Relaxed point defects in Ni7PdSi8 (P-1)

Each is one defect in a periodic cell, named by the atoms that it adds and removes. Nearby atoms may have rearranged, and its site needn't be the most stable one. Unless it was free, the lattice is the bulk crystal's, which may come from another functional.

Fe in place of one Ni atom (FeNi27Pd4Si32), relaxed in r2SCAN:
64
Lattice="-4.1295 3.8364 6.7276 4.1574 -3.8354 6.72 7.0191 7.6162 -0.0012" pbc="T T T"
Si 3.704 4.822 0.85
Si 0.275 0.948 0.885
Ni 0.947 2.587 2.537
Si 3.207 2.807 2.519
Ni 4.448 6.444 2.545
Ni 5.703 8.78 2.542
Ni 2.201 4.991 2.562
Si 6.742 6.675 2.588
Si 4.788 0.413 4.15
Fe 1.316 -1.16 4.153
Si 0.323 0.94 4.207
Ni 2.577 1.23 4.201
Ni 4.84 2.652 4.182
Si 0.649 4.189 4.195
Si 8.315 4.203 4.188
Si 3.827 4.76 4.153
Ni 6.103 4.981 4.173
Si 4.142 8.059 4.158
Si 2.732 -0.444 5.787
Ni 8.594 2.603 5.846
Si 3.24 2.866 5.838
Si 2.148 7.216 5.823
Ni 5.728 8.82 5.844
Pd 5.12 -1.229 5.883
Ni 6.363 1.163 5.855
Ni 0.931 2.625 5.854
Si 6.375 3.431 5.878
Si -1.284 3.469 5.885
Ni 9.856 4.915 5.891
Ni 2.194 4.953 5.87
Pd 4.508 6.419 5.882
Si 6.879 6.6 5.858
Pd 2.557 1.201 7.543
Ni 1.319 -1.197 7.622
Si 4.901 0.395 7.633
Si 0.209 0.998 7.552
Ni -2.8 2.695 7.578
Ni 4.854 2.664 7.575
Si 0.658 4.175 7.57
Si 8.322 4.151 7.56
Si 3.811 4.756 7.595
Ni -1.553 5.013 7.598
Ni 6.11 4.992 7.58
Ni 0.683 6.449 7.599
Si 4.271 8.04 7.631
Pd 1.924 8.855 7.566
Si 6.732 6.615 9.245
Si 2.905 -0.429 9.29
Ni 0.942 2.624 9.266
Si 3.226 2.856 9.287
Si -1.283 3.449 9.288
Si 6.396 3.435 9.252
Ni 2.216 4.961 9.25
Ni 4.481 6.401 9.259
Si 2.276 7.201 9.289
Ni 5.737 8.784 9.255
Ni 1.336 -1.15 10.909
Si 0.311 0.956 10.88
Ni 2.602 1.189 10.903
Ni 4.845 2.632 10.891
Si 3.827 4.811 10.93
Ni 6.086 5.023 10.928
Si 3.341 2.799 12.608
Si 6.768 6.675 12.568

Fe in place of one Pd atom (FeNi28Pd3Si32, net moment 0.3 μB), relaxed in r2SCAN:
64
Lattice="-4.1295 3.8364 6.7276 4.1574 -3.8354 6.72 7.0191 7.6162 -0.0012" pbc="T T T"
Si 3.703 4.82 0.844
Si 0.285 0.932 0.882
Ni 0.963 2.596 2.524
Si 3.223 2.824 2.522
Ni 4.439 6.437 2.536
Ni 5.701 8.757 2.535
Ni 2.218 4.995 2.578
Si 6.733 6.658 2.564
Si 4.776 0.423 4.143
Ni 1.302 -1.175 4.198
Si 0.309 1.007 4.205
Ni 2.565 1.217 4.187
Ni 4.826 2.669 4.187
Si 0.651 4.197 4.198
Si 8.297 4.165 4.195
Si 3.834 4.848 4.23
Ni 6.094 5.005 4.177
Si 4.163 7.969 4.236
Si 2.777 -0.416 5.818
Ni 6.359 1.174 5.848
Si 3.238 2.854 5.843
Si 2.32 7.201 5.835
Pd 5.121 -1.232 5.876
Ni 0.943 2.625 5.866
Ni 8.587 2.605 5.862
Si -1.285 3.451 5.879
Si 6.364 3.451 5.877
Ni 2.196 4.949 5.875
Ni 9.848 4.922 5.868
Fe 4.466 6.407 5.87
Si 6.701 6.6 5.876
Ni 5.729 8.79 5.851
Si 3.823 4.859 7.529
Si 4.262 7.941 7.53
Ni 1.298 -1.186 7.556
Si 4.915 0.413 7.632
Si 0.21 1.007 7.567
Pd 2.562 1.209 7.582
Ni -2.805 2.655 7.57
Ni 4.845 2.686 7.572
Si 0.668 4.185 7.571
Si 8.311 4.161 7.562
Ni -1.551 5.011 7.589
Ni 6.094 5.001 7.579
Ni 0.689 6.458 7.586
Pd 1.923 8.844 7.561
Ni 2.231 4.976 9.243
Si 6.743 6.598 9.237
Si 2.897 -0.455 9.299
Ni 0.949 2.626 9.274
Si 3.249 2.887 9.292
Si -1.272 3.436 9.254
Si 6.395 3.445 9.25
Ni 4.482 6.407 9.263
Si 2.274 7.218 9.299
Ni 5.705 8.77 9.262
Ni 1.325 -1.198 10.913
Si 0.32 0.934 10.867
Ni 2.606 1.186 10.896
Ni 4.87 2.654 10.921
Si 3.84 4.82 10.933
Ni 6.099 5.013 10.935
Si 3.343 2.802 12.606
Si 6.762 6.663 12.566

Fe in place of one Si atom (FeNi28Pd4Si31, net moment 3.7 μB), relaxed in r2SCAN:
64
Lattice="-4.1295 3.8364 6.7276 4.1574 -3.8354 6.72 7.0191 7.6162 -0.0012" pbc="T T T"
Si 3.697 4.828 0.84
Si 0.259 0.954 0.891
Ni 0.963 2.585 2.545
Si 3.218 2.799 2.513
Ni 2.199 4.979 2.565
Ni 4.431 6.431 2.551
Si 6.712 6.668 2.597
Ni 5.731 8.766 2.582
Ni 1.426 -1.185 4.029
Ni 6.085 4.967 4.107
Si 4.769 0.406 4.152
Ni 2.574 1.217 4.19
Ni 4.828 2.643 4.182
Si 0.651 4.19 4.206
Si 8.291 4.181 4.176
Si 3.82 4.746 4.159
Si 4.147 8.05 4.173
Si 0.316 0.924 4.251
Si 2.717 -0.439 5.817
Ni -1.327 1.244 5.827
Si 3.237 2.847 5.842
Si 2.158 7.217 5.82
Pd 5.105 -1.226 5.884
Ni 6.355 1.201 5.852
Ni 0.936 2.621 5.862
Ni 8.582 2.62 5.861
Si -1.293 3.474 5.877
Si 6.358 3.514 5.877
Ni 2.184 4.943 5.87
Ni 9.822 4.923 5.87
Pd 4.486 6.392 5.877
Fe 6.983 6.604 5.91
Si 0.191 0.919 7.516
Si 4.899 0.398 7.635
Pd 2.556 1.21 7.571
Ni -2.816 2.705 7.595
Ni 4.846 2.661 7.576
Si 0.668 4.182 7.557
Si 8.303 4.174 7.581
Si 3.799 4.751 7.597
Ni -1.56 5.029 7.57
Ni 6.08 4.967 7.645
Ni 0.681 6.453 7.582
Si 4.302 8.041 7.597
Pd 1.924 8.854 7.564
Ni 1.432 -1.208 7.752
Si -1.222 3.47 9.213
Ni 4.473 6.403 9.24
Si 6.721 6.619 9.212
Ni 5.746 8.786 9.245
Si 2.948 -0.426 9.329
Ni 0.943 2.62 9.257
Si 3.229 2.864 9.293
Si 6.389 3.416 9.272
Ni 2.207 4.959 9.254
Si 2.274 7.191 9.271
Ni 1.316 -1.146 10.882
Si 0.306 0.958 10.876
Ni 2.598 1.201 10.913
Ni 4.839 2.637 10.904
Si 3.823 4.828 10.934
Ni 6.083 5.027 10.924
Si 3.325 2.828 12.605
Si 6.759 6.677 12.563
